Relaxed surfaces of InN (P63mc)

Miller indices refer to the conventional cell with roughly a = 3.5 Å, c = 11.5 Å. A slab's termination, or an adsorbate's site, needn't be the most stable one. Unless it was free, the lattice is the bulk crystal's, which may come from another functional.

A (11-20) slab (24 In and 24 N atoms), relaxed in r2SCAN:
48
Lattice="6.132 0 0 0 11.4988 0 0 0 23.1908" pbc="T T F"
N 0 2.157 7.111
N 0 7.907 7.111
N 2.111 4.999 7.157
N 4.021 10.749 7.157
In 5.897 0.12 7.324
In 0.235 5.869 7.324
In 1.882 2.962 7.396
In 4.25 8.712 7.396
N 3.099 2.134 8.948
In 5.123 2.874 8.886
N 5.157 5.025 8.911
In 3.122 5.719 8.898
N 3.033 7.884 8.948
In 1.009 8.623 8.886
N 0.975 10.775 8.911
In 3.01 11.468 8.898
N 0.015 2.152 10.689
In 2.065 2.858 10.741
N 2.086 5.024 10.708
In 0.037 5.728 10.719
N 6.117 7.901 10.689
In 4.067 8.607 10.741
N 4.046 10.773 10.708
In 6.095 11.478 10.719
In 5.131 2.858 12.449
In 1.001 8.607 12.449
N 3.081 2.152 12.502
N 5.152 5.024 12.483
In 3.103 5.728 12.472
N 3.051 7.901 12.502
N 0.98 10.773 12.483
In 3.029 11.478 12.472
N 0.033 2.134 14.242
N 6.099 7.884 14.242
In 2.057 2.874 14.305
N 2.091 5.025 14.28
In 0.056 5.719 14.293
In 4.075 8.623 14.305
N 4.041 10.775 14.28
In 6.076 11.468 14.293
In 4.948 2.962 15.795
In 1.184 8.712 15.795
In 2.831 0.12 15.867
In 3.301 5.869 15.867
N 5.177 4.999 16.034
N 0.955 10.749 16.034
N 3.066 2.157 16.08
N 3.066 7.907 16.08

A (10-10) slab (16 In and 16 N atoms), relaxed in r2SCAN:
32
Lattice="3.5403 0 0 0 11.4988 0 0 0 25.5821" pbc="T T F"
N 0 10.809 7.135
In 0 8.829 7.449
In 1.77 0.165 7.931
N 1.77 7.804 8.098
N 1.77 2.248 8.232
In 1.77 5.733 8.492
In 0 2.766 9.185
N 0 4.989 9.292
N 1.77 10.783 10.122
In 1.77 8.662 10.271
In 0 11.483 11.131
N 0 7.871 11.206
N 0 2.142 11.316
In 0 5.713 11.396
In 1.77 2.835 12.288
N 1.77 5.004 12.361
N 0 10.753 13.221
In 0 8.584 13.294
In 1.77 11.462 14.186
N 1.77 7.891 14.266
N 1.77 2.121 14.376
In 1.77 5.734 14.451
In 0 2.913 15.311
N 0 5.033 15.46
N 1.77 10.738 16.29
In 1.77 8.516 16.397
In 0 11.482 17.09
N 0 7.997 17.35
N 0 2.054 17.484
In 0 5.914 17.651
In 1.77 3.08 18.133
N 1.77 5.059 18.447

A (21-30) slab (36 In and 36 N atoms), relaxed in r2SCAN:
72
Lattice="9.3668 0 0 0 11.4988 0 0 0 24.3833" pbc="T T F"
N 0.646 10.75 7.121
In 0.83 8.742 7.421
N 2.733 2.161 7.493
N 2.712 7.901 7.501
In 2.446 0.127 7.648
In 2.935 5.874 7.752
N 4.79 4.992 7.974
In 4.509 2.951 8.171
N 6.651 10.782 8.32
In 8.594 0.109 8.488
N 8.668 7.817 8.629
In 6.764 8.77 8.595
N 8.714 2.203 8.714
In 1.318 2.833 8.992
N 1.417 5.011 9.047
In 8.822 5.743 8.988
In 3.374 8.636 9.43
N 3.334 10.78 9.444
In 5.34 11.487 9.82
N 5.399 2.144 9.934
In 5.417 5.707 9.887
N 5.346 7.871 9.89
In 7.428 2.82 10.233
N 7.398 5.001 10.327
N 9.337 10.781 10.544
In 0.015 8.644 10.672
N 2.04 2.166 11.002
N 2.011 7.883 10.977
In 1.963 11.494 10.986
In 2.071 5.712 11.067
In 4.029 2.851 11.471
N 4.068 5.02 11.461
N 5.982 10.769 11.809
In 5.996 8.604 11.862
N 8.02 7.89 12.148
In 8.011 11.473 12.081
N 8.037 2.14 12.235
In 8.047 5.724 12.302
In 0.695 2.855 12.521
N 0.708 5.02 12.575
In 2.661 8.601 12.912
N 2.623 10.77 12.923
In 4.619 11.462 13.317
N 4.68 2.133 13.406
In 4.728 5.745 13.398
N 4.65 7.915 13.381
In 6.676 2.894 13.712
N 6.72 5.032 13.839
In 8.63 8.57 14.15
N 8.659 10.75 14.056
N 1.292 7.894 14.45
N 1.345 2.122 14.494
In 1.274 11.456 14.496
In 1.35 5.737 14.563
N 3.356 5.03 14.94
In 3.317 2.886 14.954
N 5.274 10.761 15.336
In 5.373 8.582 15.392
In 7.235 11.492 15.396
N 7.344 7.953 15.67
N 7.39 2.067 15.755
In 9.293 3.02 15.788
In 7.463 5.859 15.895
N 0.04 5.033 16.063
In 2.182 8.7 16.212
N 1.901 10.742 16.409
In 3.756 0.125 16.632
In 4.244 5.876 16.735
N 3.978 2.152 16.883
N 3.957 7.91 16.89
In 5.86 2.993 16.962
N 6.045 5.001 17.263

A (0001) slab (4 In and 4 N atoms), relaxed in r2SCAN with the first 4 atoms held:
8
Lattice="3.5403 0 0 -1.7702 3.066 0 0 0 23.6691" pbc="T T F"
N 0 2.044 10.044
In 0 0 10.75
N 0 0 12.919
In 1.77 1.022 13.629
N 0 0 7.422
In 0 2.044 7.804
N 1.77 1.022 15.881
In 0 0 16.504
